Relaxed surfaces of Ti3Cu2C2 (R-3m)

Miller indices refer to the conventional cell with roughly a = 3.1 Å, c = 31.3 Å. A slab's termination, or an adsorbate's site, needn't be the most stable one. Unless it was free, the lattice is the bulk crystal's, which may come from another functional.

A (0001) slab with Cl added as an adsorbate (C8ClCu8Ti12), relaxed in r2SCAN with the first 16 atoms held:
29
Lattice="6.1137 0 0 -3.0568 5.2946 0 0 0 23.5314" pbc="T T F"
Cu 0 0 6.168
Cu 3.057 0 6.168
Cu -1.528 2.647 6.168
Cu 1.528 2.647 6.168
Ti 0 1.765 8.144
Ti 3.057 1.765 8.144
Ti -1.528 4.412 8.144
Ti 1.528 4.412 8.144
C 1.528 0.882 9.22
C 4.585 0.882 9.22
C 0 3.53 9.22
C 3.057 3.53 9.22
Ti 0 0 10.516
Ti 3.057 0 10.516
Ti -1.528 2.647 10.516
Ti 1.528 2.647 10.516
C 0 1.765 11.805
C 3.057 1.767 11.81
C -1.53 4.411 11.81
C 1.53 4.411 11.81
Ti 1.53 0.882 12.878
Ti 4.584 0.882 12.878
Ti 0 3.532 12.878
Ti 3.057 3.53 12.933
Cu 3.057 0 14.834
Cu 0 0.099 14.927
Cu -1.443 2.598 14.927
Cu 1.443 2.598 14.927
Cl 0 1.765 16.67

A (0001) slab with Cl added as an adsorbate (C8ClCu8Ti12), relaxed in r2SCAN with the first 16 atoms held:
29
Lattice="6.1137 0 0 -3.0568 5.2946 0 0 0 23.5314" pbc="T T F"
Cu 0 0 6.168
Cu 3.057 0 6.168
Cu -1.528 2.647 6.168
Cu 1.528 2.647 6.168
Ti 0 1.765 8.144
Ti 3.057 1.765 8.144
Ti -1.528 4.412 8.144
Ti 1.528 4.412 8.144
C 1.528 0.882 9.22
C 4.585 0.882 9.22
C 0 3.53 9.22
C 3.057 3.53 9.22
Ti 0 0 10.516
Ti 3.057 0 10.516
Ti -1.528 2.647 10.516
Ti 1.528 2.647 10.516
C -0.005 1.768 11.807
C 3.061 1.768 11.807
C -1.528 4.407 11.807
C 1.528 4.412 11.817
Ti 1.528 0.882 12.853
Ti 4.585 0.872 12.903
Ti 0.009 3.535 12.903
Ti 3.048 3.535 12.903
Cu -1.528 2.647 14.844
Cu 0.171 0.099 14.935
Cu 2.885 0.099 14.935
Cu 1.528 2.449 14.935
Cl 1.528 0.882 16.766

A (0001) slab with Cl added as an adsorbate (C8ClCu8Ti12), relaxed in r2SCAN with the first 16 atoms held:
29
Lattice="6.1137 0 0 -3.0568 5.2946 0 0 0 23.5314" pbc="T T F"
Cu 0 0 6.168
Cu 3.057 0 6.168
Cu -1.528 2.647 6.168
Cu 1.528 2.647 6.168
Ti 0 1.765 8.144
Ti 3.057 1.765 8.144
Ti -1.528 4.412 8.144
Ti 1.528 4.412 8.144
C 1.528 0.882 9.22
C 4.585 0.882 9.22
C 0 3.53 9.22
C 3.057 3.53 9.22
Ti 0 0 10.516
Ti 3.057 0 10.516
Ti -1.528 2.647 10.516
Ti 1.528 2.647 10.516
C 0 1.771 11.81
C 3.057 1.765 11.804
C -1.523 4.409 11.81
C 1.523 4.409 11.81
Ti 1.521 0.878 12.888
Ti 4.593 0.878 12.888
Ti 0 3.53 12.903
Ti 3.057 3.539 12.888
Cu 0 0 14.931
Cu 3.057 0.15 14.888
Cu 1.659 2.572 14.888
Cu 4.455 2.572 14.888
Cl 0 0 17.072
